Relaxed structures from a DFT study of one Ni atom on free-standing graphene with a divacancy whose 4 rim atoms are replaced by N and O in turn

They can include metastable forms and reference structures, such as a clean host or a free molecule. Learned potentials proposed many of the starting structures, and made any amorphous part.

A slab (C66N2NiO2, net moment 1 μB), relaxed in r2SCAN+rVV10:
71
Lattice="14.7285 0 0 -7.3642 12.7552 0 0 0 14" pbc="T T F"
Ni -0.001 0 6.991
C 9.235 0.34 6.995
C 11.746 0.276 6.993
C 4.257 0.378 6.994
C 6.742 0.355 6.995
N 1.82 0.45 6.992
C 11.765 1.726 6.996
C 1.854 1.818 6.993
C 4.295 1.793 6.996
C 6.764 1.767 7
C 9.252 1.755 7
O -0.547 1.888 6.992
C 10.5 2.446 7.001
C 3.079 2.522 6.995
C 5.534 2.482 7
C 8.01 2.465 7.003
C 12.937 2.514 6.996
C 0.659 2.574 6.992
C -1.815 3.913 6.997
C 3.078 3.926 6.995
C 5.533 3.895 7.003
C 7.999 3.878 7.008
C 10.467 3.869 7.005
C 0.634 3.953 6.992
C -0.603 4.65 6.994
C 1.86 4.644 6.993
C 4.31 4.612 7
C 6.765 4.59 7.008
C 9.228 4.582 7.009
C 11.674 4.605 7.002
C -3.067 6.027 7.002
C 4.295 6.018 6.999
C 6.752 5.998 7.008
C 9.216 5.999 7.01
C -0.619 6.05 6.994
C 1.839 6.05 6.992
C 3.067 6.738 6.994
C 5.523 6.706 7.003
C 7.981 6.706 7.01
C 10.429 6.729 7.007
C -1.855 6.757 6.997
C 0.61 6.758 6.992
C 3.051 8.144 6.992
C 5.501 8.112 7
C 7.964 8.106 7.006
C -4.312 8.15 7.004
C -1.867 8.174 6.995
C 0.597 8.166 6.99
C 4.284 8.83 6.995
C 6.727 8.803 7.002
C 9.177 8.843 7.005
C -3.106 8.887 6.998
C -0.638 8.878 6.991
C 1.828 8.861 6.99
C -5.576 10.241 6.999
C 4.283 10.234 6.992
C 6.703 10.182 6.997
C -3.139 10.31 6.995
C -0.649 10.291 6.99
C 1.828 10.275 6.99
C 5.507 10.938 6.993
O 7.908 10.867 6.997
C -4.404 11.03 6.995
C -1.891 11.001 6.992
C 0.597 10.989 6.99
C 3.066 10.963 6.991
N 5.541 12.306 6.991
C -1.874 12.415 6.993
C 0.619 12.401 6.993
C 3.105 12.378 6.992
C -4.385 12.48 6.993
